Relaxed surfaces of Ba2Cu2O3 (C2/m)

Miller indices refer to the conventional cell with roughly a = 13.5 Å, b = 4.1 Å, c = 5.6 Å, beta = 103.2°. A slab's termination, or an adsorbate's site, needn't be the most stable one. Unless it was free, the lattice is the bulk crystal's, which may come from another functional.

A (31-2) slab (10 Ba, 10 Cu and 15 O atoms), relaxed in r2SCAN:
35
Lattice="7.9358 0 0 2.9774 8.5415 0 0 0 25.9596" pbc="T T F"
O 1.989 0.005 7.954
Ba 1.135 2.268 7.972
Cu 3.613 7.41 8.366
O 6.994 3.412 8.929
O 2.656 6.2 9.241
Cu 5.745 7.675 9.349
Ba 4.548 4.415 9.451
O 2.379 3.154 9.949
Cu 6.801 2.211 10.247
Ba 8.534 5.255 10.177
O 6.217 6.591 10.732
Cu 2.051 2.221 11.426
O 6.561 1.067 11.575
Ba 3.28 7.757 11.556
Cu 5.769 5.605 12.191
Ba 4.443 0 12.328
O 9.188 6.543 12.404
O 1.822 1.292 12.98
Ba 7.137 2.585 13.632
O 5.37 4.584 13.556
Cu 8.789 5.522 13.769
O 5.02 1.518 14.385
Ba 3.342 3.369 14.403
Cu 1.594 0.364 14.533
O 8.34 4.536 15.227
Cu 4.78 0.374 15.712
Ba 6.024 5.871 15.782
O 4.243 7.972 16.011
Ba 10.01 6.711 16.509
Cu 8.812 3.451 16.611
O 3.967 4.926 16.718
O 7.564 7.714 17.031
Cu 3.009 3.716 17.593
Ba 2.51 0.317 17.988
O 1.656 2.58 18.005

A (100) slab (4 Ba, 4 Cu and 6 O atoms), relaxed in r2SCAN:
14
Lattice="4.0732 0 0 0 5.5838 0 0 0 26.7154" pbc="T T F"
O 0 5.499 8.071
Ba 2.037 1.292 8.387
Cu 0 4.049 9.06
O 0 2.547 10.082
Cu 0 1.115 11.19
Ba 2.037 3.801 11.853
O 0 5.348 12.32
O 2.037 3.863 14.396
Ba 0 5.41 14.862
Cu 2.037 2.512 15.526
O 2.037 1.08 16.634
Cu 2.037 5.162 17.655
Ba 0 2.335 18.329
O 2.037 3.712 18.644

A (11-3) slab (14 Ba, 14 Cu and 21 O atoms), relaxed in r2SCAN with the first 15 atoms held:
49
Lattice="6.9742 0 0 -2.1984 12.5574 0 0 0 27.2745" pbc="T T F"
O -0.018 1.488 11.95
Cu 2.499 5.136 12.415
Ba -1.455 11.224 12.368
O 0.904 10.301 12.625
O 5.025 8.743 12.962
Cu 5.628 1.35 13.172
Ba 0.41 7.82 13.219
O 1.171 4.999 13.637
Ba 1.933 2.178 14.055
Cu 3.689 8.647 14.103
O 4.292 1.255 14.312
O -0.76 12.254 14.65
Cu -0.156 4.862 14.859
Ba 1.599 11.331 14.907
O 2.361 8.51 15.325
Ba 0.758 9.513 8.548
Cu 0.223 3.037 8.792
Ba 3.207 4.782 8.771
O 5.45 3.423 8.95
O 2.315 7.316 8.874
O 1.988 2.49 9.153
Cu 3.994 10.745 9.483
O 2.294 11.379 9.491
O -1.378 9.979 9.634
Ba 4.371 1.347 9.862
Cu 1 6.882 10.003
Cu 1.118 1.852 10.617
Ba 4.326 7.801 10.673
O -0.397 6.693 11.067
O 3.771 5.139 11.188
Cu 1.769 10.828 11.176
Ba 6.123 4.332 11.587
Ba 3.194 5.666 15.688
O 5.546 4.859 16.086
Cu -1.624 11.727 16.099
O 2.74 3.305 16.207
Ba 4.991 2.197 16.601
Cu 1.225 8.146 16.658
Cu 1.343 3.116 17.272
Ba 4.946 8.651 17.413
O 3.721 0.018 17.641
O 4.825 11.176 17.783
Cu 3.125 11.81 17.792
O 0.355 7.508 18.122
O 3.867 6.574 18.325
O 0.028 2.682 18.4
Ba -0.864 5.215 18.503
Cu 2.12 6.96 18.482
Ba 1.585 0.485 18.727

A (11-3) slab (20 Ba, 20 Cu and 30 O atoms), relaxed in r2SCAN with the first 14 atoms held:
70
Lattice="6.9742 0 0 -2.1984 12.5574 0 0 0 32.3366" pbc="T T F"
O -0.76 12.254 14.65
Cu -0.156 4.862 14.859
Ba 1.599 11.331 14.907
O 2.361 8.51 15.325
Ba 3.122 5.689 15.742
Cu -2.096 12.159 15.79
O 5.482 4.766 16
O 2.628 3.208 16.337
Cu 1.033 8.373 16.546
Ba 4.987 2.285 16.594
O 3.55 12.021 17.012
Ba 4.312 9.2 17.43
Cu 1.292 3.113 17.478
O -0.303 8.277 17.687
Ba 0.737 9.485 8.533
Ba 3.078 4.818 8.748
Cu 0.065 3.035 8.785
O 5.296 3.415 8.937
O 2.218 7.339 8.94
O 1.828 2.514 9.107
Cu 3.986 10.736 9.432
O 2.292 11.388 9.383
O -1.397 9.958 9.65
Ba 4.171 1.337 9.733
Cu 0.914 6.885 10.082
Cu 1.016 1.865 10.609
Ba 4.262 7.828 10.769
O 3.687 5.146 11.123
Cu 1.866 10.843 11.103
O -0.478 6.677 11.155
Ba 6.007 4.327 11.597
O 0.147 1.363 12.087
Cu 2.395 5.108 12.328
Ba -1.347 11.24 12.253
O 1.102 10.313 12.601
O 5.046 8.865 13.023
Cu 5.612 1.312 13.084
Ba 0.414 7.871 13.275
O 1.199 5.045 13.681
Ba 1.905 2.172 14.069
O 4.278 1.274 14.232
Cu 3.725 8.688 14.161
O 3.832 6.7 18.105
Cu 2.186 11.843 18.176
Ba -0.77 5.802 18.267
O -0.063 2.929 18.656
Ba 0.722 0.103 19.062
Cu 2.498 6.662 19.252
O 0.866 11.666 19.314
O 4.81 10.218 19.736
Cu 5.714 2.866 20.009
Ba 0.284 9.291 20.084
O 0.989 6.611 20.249
Ba 2.103 3.647 20.739
O 1.614 1.297 21.182
O 4.423 2.828 21.214
Cu 4.045 9.689 21.233
Ba 3.848 0.146 21.568
Cu 0.119 6.109 21.728
Cu 0.222 1.09 22.254
Ba 3.939 6.637 22.604
O 0.334 10.574 22.687
Cu 1.925 9.795 22.905
O 3.619 9.143 22.954
O -0.693 5.46 23.229
O 5.892 0.635 23.397
O 2.814 4.559 23.399
Ba 5.031 3.156 23.589
Cu 1.07 4.939 23.551
Ba -1.799 11.046 23.803

A (11-2) slab (10 Ba, 10 Cu and 15 O atoms), relaxed in r2SCAN:
35
Lattice="6.9742 0 0 -3.3879 9.2022 0 0 0 27.2639" pbc="T T F"
Cu 1.446 5.009 8.553
O 3.221 4.487 8.754
Ba 4.515 6.664 8.832
O -0.308 5.253 8.871
Ba -0.854 2.735 9.249
O 0.07 0.339 9.336
Cu 2.467 3.657 10.168
Cu 2.251 8.929 10.271
O 0.847 8.443 11.247
Ba 1.915 0.305 11.256
O -1.966 6.881 11.278
O 1.364 3 11.439
Ba 0.394 5.99 11.458
Cu 3.687 6.6 12.415
Cu -0.099 2.786 12.485
O 5.467 2.526 13.49
Ba 3.117 3.427 13.612
O 2.379 6.285 13.632
Ba 1.64 9.142 13.652
O 2.679 0.841 13.774
Cu 1.27 0.581 14.779
Cu 1.071 5.969 14.849
O 6.781 0.367 15.825
Ba 4.364 6.58 15.806
Ba -0.744 3.062 16.008
O 3.911 4.126 16.017
O -0.25 5.688 15.986
Cu 2.506 3.64 16.992
Cu 2.291 8.912 17.096
O 1.101 3.028 17.928
Ba 2.026 0.632 18.015
Ba 0.243 5.905 18.432
O -1.908 7.316 18.393
O 1.536 8.082 18.51
Cu 3.312 7.561 18.711
